Relaxed structures: Fm-3m Na2S(111) on Pnma SnS(100)

2 cells of Na2S(111) on 2 of SnS(100), with [10-1] along [001]; the film is strained by −0.1% and −3.4% in the plane and +1.2% along its normal. The learned potential PET-MAD placed the film on the substrate, for up to three pairs of terminations. DFT then relaxed up to 6 Å on each side of the interface, with the rest of the substrate held and the rest of the film rigid, and the same atoms of each slab alone.

The interface (20 Na, 26 S and 16 Sn atoms), relaxed in r2SCAN+rVV10:
62
Lattice="0 4.4259 0 -7.9245 0 0 0 0 53.76" pbc="T T F"
Sn -4.958 3.968 7.284
Sn -0.996 3.968 7.284
S -6.939 2.235 7.648
S -2.977 2.235 7.648
S -4.96 0.009 9.849
S -0.998 0.009 9.849
Sn -6.944 1.739 10.197
Sn -2.982 1.739 10.197
Sn -4.953 2.769 12.895
Sn -0.991 2.769 12.895
S -6.934 0.069 13.241
S -2.972 0.069 13.241
S -4.953 2.282 15.485
S -0.991 2.282 15.485
Sn -6.934 0.557 15.832
Sn -2.972 0.557 15.832
Sn -4.953 3.869 18.477
Sn -0.991 3.869 18.477
S -6.934 2.144 18.823
S -2.972 2.144 18.823
S -4.953 4.356 21.067
S -0.991 4.356 21.067
Sn -6.934 1.656 21.413
Sn -2.972 1.656 21.413
Sn -4.921 2.731 24.102
Sn -1.02 2.758 24.064
S -6.929 0.04 24.388
S -2.975 0.061 24.408
S -4.962 2.241 26.705
S -0.991 2.262 26.654
Sn -6.955 0.457 26.934
Sn -2.954 0.53 27.069
Na -1.099 3.352 29.423
Na -5.182 1.271 29.596
S -2.506 1.185 30.345
S -6.48 3.447 30.517
Na -7.832 1.211 31.447
Na -3.828 3.42 31.393
Na -2.499 1.204 33.262
Na -6.457 3.423 33.297
S -7.808 1.208 34.248
S -3.826 3.418 34.221
Na -5.174 1.206 35.208
Na -1.211 3.419 35.208
Na -7.785 1.206 37.067
Na -3.823 3.419 37.067
S -5.157 1.207 38.03
S -1.195 3.42 38.03
Na -2.532 1.206 38.992
Na -6.494 3.419 38.992
Na -5.143 1.206 40.852
Na -1.181 3.419 40.852
S -2.516 1.207 41.814
S -6.478 3.42 41.814
Na -7.823 1.203 42.771
Na -3.86 3.416 42.771
Na -2.491 1.212 44.614
Na -6.454 3.425 44.614
S -7.792 1.209 45.614
S -3.83 3.422 45.614
Na -5.166 1.207 46.508
Na -1.204 3.42 46.508

The strained slab of Fm-3m Na2S(111) alone (20 Na and 10 S atoms), relaxed in r2SCAN+rVV10:
30
Lattice="0 4.4259 0 -7.9245 0 0 0 0 30.24" pbc="T T F"
Na -5.152 1.202 6.659
Na -1.192 3.418 6.656
S -2.522 1.202 7.548
S -6.485 3.415 7.544
Na -7.821 1.203 8.546
Na -3.857 3.41 8.539
Na -2.501 1.202 10.372
Na -6.463 3.419 10.375
S -7.8 1.206 11.338
S -3.838 3.417 11.336
Na -5.177 1.205 12.284
Na -1.214 3.418 12.284
Na -7.788 1.204 14.144
Na -3.826 3.417 14.144
S -5.16 1.205 15.106
S -1.198 3.418 15.106
Na -2.535 1.205 16.068
Na -6.497 3.418 16.068
Na -5.146 1.204 17.928
Na -1.184 3.417 17.928
S -2.519 1.205 18.891
S -6.481 3.418 18.891
Na -7.826 1.202 19.848
Na -3.864 3.415 19.848
Na -2.494 1.21 21.691
Na -6.457 3.423 21.691
S -7.795 1.208 22.69
S -3.833 3.42 22.69
Na -5.17 1.206 23.584
Na -1.207 3.418 23.584
